Relaxed structures from a DFT study of a Si dangling bond (backed by three Si) near the interface of HfO2/SiO2 on Si(001) (model 2)

They can include metastable forms and reference structures, such as a clean host or a free molecule. Learned potentials proposed many of the starting structures, and made any amorphous part.

A reaction's end (H5Hf33O130Si122, net moment 1 μB), relaxed in HSE06:
290
Lattice="10.8885 0 0 0 10.8885 0 -0.2638 -0.329 39.0348" pbc="T T T"
O 7.959 7.972 0.214
O 2.736 8.064 0.286
O 2.675 2.569 0.374
Si 1.649 6.889 0.617
Si 9.023 9.165 0.571
Si 1.584 1.418 0.742
Si 7.361 1.619 0.659
Si 8.973 3.427 0.745
Si 6.841 6.872 0.685
Si 3.754 3.705 0.814
Si 3.845 9.181 0.753
Si 10.775 8.015 1.751
Si 5.469 2.513 1.867
Si 8.027 5.23 1.92
Si 10.777 2.52 1.968
Si 2.673 10.72 2.048
Si 2.621 5.303 2.08
Si 5.37 8.023 2.088
Si 8.096 10.747 2.054
Si 9.463 6.627 3.209
Si 4.096 1.195 3.319
Si 1.209 3.931 3.35
Si 6.697 3.907 3.331
Si 1.22 9.33 3.269
Si 9.524 1.136 3.395
Si 4.026 6.62 3.41
Si 6.7 9.423 3.406
Si 2.667 2.564 4.636
Si 8.115 7.992 4.632
Si 8.102 2.542 4.662
Si 5.366 5.24 4.733
Si 10.763 5.301 4.683
Si 2.606 8 4.663
Si 10.845 10.665 4.733
Si 5.349 10.743 4.767
Si 1.33 1.181 6.019
Si 9.431 3.914 6.04
Si 1.267 6.637 6.034
Si 6.75 6.632 6.019
Si 6.746 1.212 6.062
Si 3.99 3.9 6.069
Si 3.963 9.35 6.053
Si 9.449 9.326 6.058
Si 10.831 2.543 7.359
Si 5.383 2.56 7.418
Si 2.627 5.282 7.397
Si 8.08 5.275 7.399
Si 5.356 7.976 7.371
Si 10.813 7.977 7.413
Si 2.638 10.717 7.42
Si 8.087 10.711 7.398
Si 4.023 1.182 8.746
Si 9.462 1.195 8.733
Si 1.278 3.907 8.743
Si 6.718 9.33 8.734
Si 6.735 3.933 8.784
Si 3.996 6.634 8.764
Si 9.444 6.619 8.757
Si 1.272 9.348 8.773
Si 2.671 2.56 10.077
Si 8.143 2.582 10.115
Si 10.788 5.248 10.101
Si 5.356 5.282 10.133
Si 2.643 8.001 10.141
Si 8.082 7.978 10.105
Si 5.368 10.691 10.082
Si 10.763 10.686 10.102
Si 1.272 1.184 11.357
Si 6.769 1.164 11.376
Si 1.231 6.617 11.449
Si 4.023 3.893 11.483
Si 6.736 6.634 11.489
Si 9.404 9.332 11.502
Si 4.025 9.37 11.493
Si 9.482 3.936 11.553
Si 2.592 10.764 12.745
Si 0.029 2.516 12.802
Si 5.449 2.486 12.755
Si 2.609 5.263 12.781
Si 10.745 7.938 12.849
Si 8.04 10.737 12.826
Si 8.059 5.293 12.911
Si 5.433 8.038 12.854
Si 3.972 1.236 14.075
Si 9.499 1.176 14.102
Si 4.003 6.641 14.071
Si 1.266 9.357 14.079
Si 1.38 3.848 14.223
Si 6.75 3.803 14.221
Si 9.348 6.686 14.348
Si 6.672 9.479 14.309
Si 4.934 4.859 15.198
Si 3.391 3.101 15.399
Si 10.548 4.929 15.368
Si 2.808 8.173 15.36
Si 10.657 10.533 15.423
Si 8.393 2.651 15.532
Si 4.881 10.534 15.527
Si 8.286 8.46 15.683
O 9.442 3.848 15.885
O 3.877 9.291 15.892
O 9.54 9.461 15.991
H 0.416 0.278 16.603
O 2.085 7.466 16.631
O 0.436 5.349 16.714
O 8.066 1.89 16.934
O 5.063 0.397 16.971
O 3.804 2.706 16.968
O 7.568 8.333 17.168
Si 1.188 6.481 17.521
Si 4.655 1.681 17.886
H 8.301 5.054 18.021
O 0.027 7.361 18.21
H 7.643 5.301 18.27
Si 7.615 1.459 18.432
O 2.132 5.636 18.536
O 7.58 10.711 18.502
O 6.09 2.063 18.578
Si 7.578 9.101 18.602
O 3.599 1.486 19.13
O 3.905 7.42 19.075
O 8.884 8.594 19.426
O 4.138 9.953 19.391
O 8.65 2.029 19.545
O 6.319 8.546 19.492
Si 10.343 7.901 19.605
Si 3.07 6.186 19.713
Si 4.747 8.544 19.869
Si 3.63 0.329 20.227
O 4.166 5.161 20.268
O 0.564 8.783 20.306
O 10.468 3.8 20.576
O 9.962 6.6 20.562
Si 9.647 2.397 20.806
O 6.765 5.807 20.783
O 2.221 -0.107 20.949
O 2.018 6.577 20.911
O 10.73 1.152 20.997
Si 5.407 5.115 21.302
O 4.242 8.375 21.419
O 4.585 0.674 21.467
O 5.569 3.568 21.688
Hf 8.257 6.716 21.69
Hf 1.954 8.515 21.726
Hf 0.24 5.245 21.826
O 6.987 10.476 21.752
Si 1.013 0.551 21.923
O 8.778 2.444 22.182
O 9.094 8.657 22.265
Si 5.676 0.216 22.523
O 6.814 7.952 22.641
Si 7.682 9.353 22.7
O 0.68 10.026 22.7
O 9.193 5.452 22.794
O 5.069 5.754 22.812
O 1.655 1.594 22.929
O 0.573 7.368 22.982
O -0.009 3.728 23.08
O 2.027 5.029 23.135
O 6.052 1.486 23.47
O 2.918 8.188 23.526
Hf 5.404 3.536 23.624
Hf 4.918 7.728 23.636
O 5.363 9.974 23.671
Hf 9.113 3.328 23.924
Hf 10.384 8.862 24.042
Hf 1.613 3.199 24.131
O 8.074 10.024 24.118
O 3.678 2.82 24.325
O 7.199 3.985 24.278
Hf 1.961 6.567 24.476
O 8.961 7.724 24.982
Hf 6.679 0.398 25.239
O -0.13 2.417 25.214
O 3.817 6.56 25.19
O 8.268 1.861 25.27
O 6.145 7.521 25.288
O 0.654 5.232 25.37
O 0.059 10.25 25.437
O 0.659 7.83 25.617
O 5.222 4.381 25.863
O 9.097 4.487 25.911
O 5.828 1.972 26.139
Hf 9.976 6.343 26.133
O 2.044 3.338 26.151
Hf 9.808 0.837 26.299
Hf 3.925 2.755 26.425
Hf 7.175 3.606 26.4
Hf 7.519 8.566 26.43
O 5.709 10.048 26.452
O 8.213 10.496 26.56
Hf 5.173 6.301 26.769
Hf 0.223 3.709 27.03
O 3.095 8.802 27.236
Hf 1.197 9.424 27.175
O 3.349 0.986 27.274
O 6.845 5.233 27.537
O 8.978 7.565 27.482
O 9.738 2.326 27.69
O 6.293 7.776 27.834
O 0.072 0.063 27.893
O 10.693 5.54 27.873
Hf 4.49 10.134 28.14
O 7.236 2.801 28.308
O 3.874 3.512 28.331
O 3.835 6.214 28.264
O 1.114 2.726 28.541
O 0.749 7.998 28.481
O 6.465 10.128 29.082
Hf 2.901 1.904 29.184
O 2.32 10.033 29.214
Hf 9.925 7.115 29.305
Hf 2.723 7.73 29.287
O 4.611 0.846 29.441
Hf 10.518 1.38 29.458
Hf 7.169 4.494 29.527
Hf 6.609 1.276 29.582
O 4.468 8.618 29.641
O 8.619 0.77 29.663
O 8.872 5.444 29.768
Hf 6.417 8.14 29.866
Hf 4.136 4.796 30.02
O 5.939 6.039 29.994
O 8.553 8.43 30.08
O 5.654 3.206 30.268
O 1.513 1.254 30.5
O 2.721 6.054 30.538
O 2.901 3.285 30.818
O 10.506 10.489 30.818
O 10.499 2.844 31.049
O -0.162 6.429 31.013
O 1.81 8.23 31.107
Hf 1.636 10.199 31.203
Hf 8.527 10.316 31.263
O 7.85 3.796 31.369
O 7.004 1.108 31.519
Hf 9.699 4.709 31.584
O 6.785 9.176 31.681
Hf 1.386 2.729 32.032
O 4.958 4.763 32.144
O 3.378 10.388 32.086
Hf 6.14 2.881 32.322
Hf 1.548 6.529 32.268
O 0.799 4.581 32.494
O 5.354 7.445 32.646
O 1.146 0.757 32.926
O 4.673 1.636 32.874
Si 6.182 8.751 33.139
Si 4.74 6.018 33.181
O 8.857 10.343 33.236
Si 4.197 0.162 33.292
O 9.011 5.361 33.299
O 3.173 6.227 33.38
O 0.578 7.591 33.618
O 5.329 9.977 33.752
O 6.559 3.327 34.188
O 7.398 8.44 34.171
Si 1.684 0.938 34.444
O 1.595 2.63 34.404
O 5.612 5.764 34.505
O 3.172 0.369 34.574
Si 8.549 9.536 34.606
Si 9.243 5.14 34.868
O 10.195 3.816 35.03
Si 0.031 7.64 35.116
Si 6.396 4.542 35.214
O 9.91 8.903 35.233
O 10.025 6.364 35.541
O 0.771 0.404 35.649
Si 0.804 3.569 35.552
O 7.876 4.97 35.699
O 1.63 4.905 35.79
O 7.907 10.393 35.84
O 1.322 7.541 36.131
O 5.486 4.257 36.516
Si 1.929 6.171 36.771
O 0.737 2.661 36.884
Si 0.244 1.12 37.014
O 3.545 6.178 36.959
O 9.536 1.064 37.117
Si 8.356 -0.031 37.316
Si 4.687 5.183 37.563
O 7.133 0.671 38.14
O 1.149 5.885 38.178
O 8.989 9.633 38.194
O 0.873 0.45 38.334
H 9.08 3.482 38.394
O 5.762 6.056 38.398
O 3.95 4.112 38.495
H 4.205 9.442 38.576

A reaction's end (H5Hf33O130Si122, net moment 1 μB), relaxed in HSE06:
290
Lattice="10.8885 0 0 0 10.8885 0 -0.2638 -0.329 39.0348" pbc="T T T"
O 7.959 7.973 0.215
O 2.737 8.065 0.286
O 2.676 2.571 0.374
Si 1.65 6.89 0.617
Si 9.024 9.165 0.572
Si 1.584 1.419 0.743
Si 7.362 1.62 0.659
Si 8.974 3.429 0.746
Si 6.842 6.873 0.686
Si 3.754 3.707 0.815
Si 3.845 9.182 0.754
Si 10.776 8.016 1.752
Si 5.47 2.514 1.868
Si 8.027 5.231 1.921
Si 10.777 2.521 1.968
Si 2.674 10.722 2.049
Si 2.622 5.305 2.081
Si 5.371 8.024 2.089
Si 8.096 10.748 2.054
Si 9.463 6.629 3.209
Si 4.097 1.196 3.319
Si 6.698 3.909 3.332
Si 1.22 9.332 3.27
Si 9.525 1.137 3.396
Si 1.21 3.932 3.35
Si 4.027 6.621 3.412
Si 6.701 9.425 3.407
Si 2.667 2.566 4.637
Si 8.115 7.993 4.633
Si 8.102 2.543 4.662
Si 5.367 5.242 4.734
Si 10.763 5.303 4.683
Si 2.606 8.001 4.664
Si 10.845 10.667 4.734
Si 5.35 10.745 4.767
Si 1.331 1.183 6.02
Si 9.431 3.916 6.04
Si 1.267 6.639 6.035
Si 6.751 6.635 6.02
Si 6.746 1.214 6.063
Si 3.99 3.902 6.071
Si 9.45 9.328 6.059
Si 3.963 9.352 6.053
Si 10.832 2.545 7.359
Si 5.383 2.562 7.419
Si 2.627 5.284 7.399
Si 8.081 5.277 7.4
Si 5.356 7.98 7.372
Si 10.813 7.979 7.414
Si 2.638 10.719 7.421
Si 8.086 10.713 7.4
Si 4.024 1.183 8.748
Si 9.463 1.197 8.733
Si 1.277 3.909 8.744
Si 6.718 9.333 8.737
Si 6.736 3.935 8.784
Si 3.996 6.638 8.765
Si 9.444 6.621 8.76
Si 1.272 9.35 8.773
Si 2.668 2.559 10.076
Si 8.145 2.585 10.115
Si 5.357 5.285 10.132
Si 10.788 5.251 10.105
Si 2.644 8.005 10.142
Si 8.08 7.98 10.107
Si 5.368 10.694 10.087
Si 10.762 10.688 10.102
Si 1.271 1.184 11.357
Si 6.77 1.17 11.377
Si 1.234 6.619 11.449
Si 4.02 3.895 11.478
Si 6.734 6.636 11.492
Si 9.403 9.334 11.502
Si 4.026 9.372 11.5
Si 9.48 3.939 11.555
Si 2.592 10.77 12.75
Si 0.028 2.516 12.802
Si 5.452 2.493 12.751
Si 2.608 5.268 12.778
Si 10.746 7.94 12.849
Si 8.039 10.74 12.828
Si 8.053 5.291 12.916
Si 5.426 8.031 12.861
Si 3.976 1.248 14.075
Si 9.497 1.179 14.105
Si 4.007 6.621 14.083
Si 1.267 9.357 14.081
Si 1.379 3.85 14.221
Si 6.734 3.808 14.229
Si 9.348 6.688 14.348
Si 6.67 9.479 14.308
Si 4.961 4.888 15.299
Si 3.394 3.11 15.408
Si 10.546 4.93 15.369
Si 2.811 8.166 15.356
Si 10.657 10.534 15.423
Si 8.386 2.657 15.531
Si 4.879 10.537 15.526
Si 8.286 8.462 15.682
O 9.436 3.853 15.884
O 3.876 9.292 15.883
O 9.539 9.463 15.992
H 0.416 0.279 16.604
O 2.086 7.468 16.633
H 5.259 5.239 16.716
O 0.443 5.346 16.71
O 8.062 1.893 16.934
O 5.058 0.395 16.973
O 3.798 2.702 16.976
O 7.568 8.329 17.168
Si 1.19 6.479 17.52
Si 4.652 1.677 17.891
H 7.78 5.254 18.002
O 0.026 7.356 18.21
Si 7.614 1.458 18.43
O 2.136 5.635 18.534
O 7.58 10.71 18.499
O 6.089 2.06 18.58
Si 7.579 9.1 18.601
O 3.598 1.483 19.135
O 3.906 7.42 19.076
O 8.887 8.594 19.423
O 4.142 9.951 19.393
O 8.649 2.028 19.544
O 6.321 8.543 19.493
Si 10.343 7.898 19.604
Si 3.073 6.183 19.712
Si 4.749 8.542 19.871
Si 3.63 0.325 20.23
O 4.171 5.16 20.265
O 0.566 8.778 20.305
O 10.467 3.797 20.575
O 9.96 6.597 20.561
Si 9.647 2.394 20.805
O 6.774 5.798 20.781
O 2.221 -0.112 20.95
O 2.021 6.573 20.91
O 10.731 1.15 20.997
Si 5.412 5.11 21.298
O 4.244 8.372 21.42
O 4.584 0.671 21.471
O 5.571 3.563 21.686
Hf 8.258 6.712 21.693
Hf 1.955 8.511 21.726
Hf 0.242 5.241 21.825
O 6.987 10.473 21.752
Si 1.013 0.547 21.923
O 8.778 2.441 22.181
O 9.094 8.654 22.263
Si 5.677 0.212 22.525
O 6.815 7.949 22.641
Si 7.683 9.35 22.699
O 0.679 10.022 22.7
O 9.196 5.447 22.796
O 5.074 5.751 22.809
O 1.657 1.589 22.929
O 0.574 7.364 22.981
O -0.006 3.723 23.077
O 2.029 5.026 23.134
O 6.054 1.483 23.471
O 2.919 8.184 23.526
Hf 5.406 3.535 23.622
Hf 4.92 7.724 23.634
O 5.364 9.97 23.672
Hf 9.115 3.325 23.923
Hf 10.385 8.858 24.042
Hf 1.616 3.195 24.13
O 8.075 10.02 24.117
O 3.681 2.817 24.324
O 7.201 3.982 24.277
Hf 1.962 6.564 24.476
O 8.962 7.72 24.98
Hf 6.681 0.395 25.24
O -0.128 2.414 25.213
O 3.819 6.556 25.188
O 8.27 1.858 25.27
O 6.146 7.518 25.287
O 0.655 5.228 25.368
O 0.06 10.247 25.437
O 0.66 7.827 25.616
O 5.224 4.378 25.862
O 9.098 4.484 25.911
O 5.83 1.969 26.14
O 2.046 3.335 26.149
Hf 9.977 6.34 26.132
Hf 9.81 0.835 26.298
Hf 3.927 2.753 26.424
Hf 7.177 3.603 26.399
Hf 7.52 8.563 26.429
O 5.711 10.045 26.452
O 8.215 10.493 26.559
Hf 5.175 6.298 26.768
Hf 0.225 3.707 27.029
O 3.097 8.8 27.235
Hf 1.199 9.422 27.174
O 3.351 0.984 27.274
O 6.846 5.231 27.536
O 8.979 7.562 27.48
O 9.74 2.323 27.689
O 6.294 7.774 27.833
O 0.073 0.06 27.892
O 10.695 5.537 27.872
Hf 4.491 10.132 28.14
O 7.238 2.799 28.307
O 3.876 3.511 28.33
O 3.836 6.212 28.263
O 1.116 2.724 28.54
O 0.75 7.996 28.48
O 6.466 10.126 29.081
Hf 2.903 1.903 29.183
O 2.321 10.03 29.213
Hf 9.926 7.113 29.304
Hf 2.724 7.728 29.286
O 4.613 0.844 29.441
Hf 10.52 1.378 29.457
Hf 7.17 4.492 29.526
Hf 6.611 1.274 29.581
O 4.47 8.616 29.64
O 8.62 0.768 29.663
O 8.874 5.442 29.767
Hf 6.419 8.139 29.865
Hf 4.137 4.794 30.019
O 5.941 6.037 29.993
O 8.555 8.428 30.079
O 5.655 3.205 30.267
O 1.514 1.252 30.499
O 2.723 6.052 30.537
O 2.902 3.284 30.817
O 10.508 10.488 30.817
O 10.501 2.842 31.048
O -0.161 6.427 31.012
O 1.811 8.228 31.107
Hf 1.638 10.197 31.202
Hf 8.529 10.314 31.262
O 7.851 3.794 31.369
O 7.006 1.106 31.518
Hf 9.7 4.707 31.584
O 6.787 9.174 31.68
Hf 1.388 2.727 32.031
O 4.959 4.762 32.144
O 3.379 10.386 32.085
Hf 6.141 2.879 32.322
Hf 1.549 6.527 32.268
O 0.8 4.579 32.493
O 5.356 7.444 32.645
O 1.147 0.756 32.926
O 4.674 1.635 32.873
Si 6.184 8.75 33.138
Si 4.742 6.016 33.181
O 8.858 10.342 33.236
Si 4.198 0.161 33.291
O 9.012 5.359 33.298
O 3.174 6.225 33.38
O 0.579 7.589 33.617
O 5.33 9.976 33.751
O 6.559 3.326 34.188
O 7.399 8.439 34.171
Si 1.685 0.937 34.444
O 1.597 2.629 34.404
O 5.614 5.763 34.505
O 3.174 0.368 34.574
Si 8.55 9.535 34.606
Si 9.245 5.139 34.867
O 10.197 3.815 35.029
Si 0.032 7.639 35.115
Si 6.398 4.541 35.213
O 9.912 8.902 35.232
O 10.026 6.363 35.541
O 0.773 0.404 35.65
Si 0.806 3.569 35.551
O 7.878 4.968 35.698
O 1.631 4.905 35.79
O 7.909 10.393 35.84
O 1.324 7.541 36.13
O 5.488 4.257 36.516
Si 1.93 6.171 36.771
O 0.739 2.66 36.883
Si 0.246 1.12 37.015
O 3.547 6.178 36.959
O 9.537 1.064 37.117
Si 8.357 -0.031 37.316
Si 4.689 5.184 37.564
O 7.134 0.672 38.14
O 1.15 5.886 38.179
O 8.989 9.634 38.194
O 0.874 0.451 38.335
H 9.081 3.484 38.395
O 5.763 6.056 38.399
O 3.951 4.112 38.495
H 4.206 9.443 38.577
